Relaxed structures: P63/mmc InGaO3(0001) on C2/c Ta2O5(100)

6 cells of InGaO3(0001) on 2 of Ta2O5(100), with [01-10] along [001]; the film is strained by −2.9% and −4.2% in the plane and +3.2% along its normal. The learned potential PET-MAD placed the film on the substrate, for up to three pairs of terminations. DFT then relaxed up to 6 Å on each side of the interface, with the rest of the substrate held and the rest of the film rigid, and the same atoms of each slab alone.

The strained slab of P63/mmc InGaO3(0001) alone (18 Ga, 18 In and 54 O atoms), relaxed in r2SCAN+rVV10:
90
Lattice="0 5.5109 0 -9.6756 0 0 0 0 33.6" pbc="T T F"
O -7.728 2.981 7.069
O -4.503 2.981 7.069
O -1.278 2.981 7.069
Ga -9.342 2.957 7.849
Ga -6.117 2.957 7.849
Ga -2.891 2.957 7.849
O -8.604 1.624 9.304
O -5.378 1.624 9.304
O -2.153 1.624 9.304
O -6.655 4.13 9.387
O -3.43 4.13 9.387
O -0.205 4.13 9.387
In -6.867 0.565 10.32
In -3.642 0.565 10.32
In -0.417 0.565 10.32
In -8.355 3.326 10.661
In -5.13 3.326 10.661
In -1.905 3.326 10.661
O -6.782 2.357 11.645
O -3.557 2.357 11.646
O -0.332 2.357 11.646
O -8.409 5.239 11.564
O -5.184 5.24 11.564
O -1.959 5.24 11.564
O -6.789 0.562 13.591
O -3.564 0.562 13.591
O -0.339 0.562 13.591
Ga -6.789 2.41 13.592
Ga -3.564 2.41 13.592
Ga -0.339 2.41 13.592
O -8.402 3.318 13.591
O -5.176 3.318 13.591
O -1.951 3.318 13.591
Ga -8.402 5.165 13.592
Ga -5.176 5.165 13.592
Ga -1.951 5.165 13.592
O -6.789 2.42 15.581
O -3.563 2.42 15.581
O -0.338 2.42 15.581
O -8.401 5.175 15.581
O -5.176 5.175 15.581
O -1.951 5.175 15.581
In -6.789 0.577 16.696
In -3.563 0.577 16.696
In -0.338 0.577 16.696
In -8.401 3.332 16.696
In -5.176 3.332 16.696
In -1.951 3.332 16.696
O -8.402 1.489 17.812
O -5.176 1.489 17.812
O -1.951 1.489 17.812
O -6.789 4.245 17.812
O -3.564 4.245 17.812
O -0.339 4.245 17.812
O -6.79 0.591 19.799
O -3.564 0.591 19.799
O -0.339 0.591 19.799
Ga -8.402 1.499 19.8
Ga -5.177 1.499 19.8
Ga -1.952 1.499 19.8
O -8.402 3.346 19.799
O -5.177 3.346 19.799
O -1.952 3.346 19.799
Ga -6.79 4.254 19.8
Ga -3.564 4.254 19.8
Ga -0.339 4.254 19.8
O -8.402 1.498 21.741
O -5.177 1.498 21.741
O -1.952 1.498 21.741
O -6.789 4.234 21.827
O -3.564 4.234 21.827
O -0.339 4.234 21.827
In -6.79 0.602 22.794
In -3.564 0.602 22.794
In -0.339 0.602 22.794
In -8.401 3.295 23.002
In -5.176 3.295 23.002
In -1.951 3.295 23.002
O -6.789 2.345 24.003
O -3.564 2.345 24.003
O -0.339 2.345 24.003
O -8.402 5.235 24.045
O -5.177 5.235 24.045
O -1.951 5.235 24.045
Ga -8.403 0.286 25.787
Ga -5.178 0.286 25.787
Ga -1.952 0.286 25.787
O -6.79 0.367 26.544
O -3.565 0.367 26.544
O -0.34 0.367 26.544
